Relaxed surfaces of TaReNbIn (P4/nmm)

Miller indices refer to the conventional cell with roughly a = 3.2 Å, c = 14.1 Å. A slab's termination, or an adsorbate's site, needn't be the most stable one. Unless it was free, the lattice is the bulk crystal's, which may come from another functional.

A (001) slab (2 In, 2 Nb, 2 Re and 2 Ta atoms), relaxed in r2SCAN with the first 4 atoms held:
8
Lattice="3.1651 0 0 0 3.1651 0 0 0 27.1285" pbc="T T F"
Re 2.374 2.374 11.097
Ta 0.791 0.791 12.664
Ta 2.374 2.374 14.465
Re 0.791 0.791 16.031
In 2.374 2.374 7.534
Nb 0.791 0.791 9.52
Nb 2.374 2.374 17.608
In 0.791 0.791 19.595
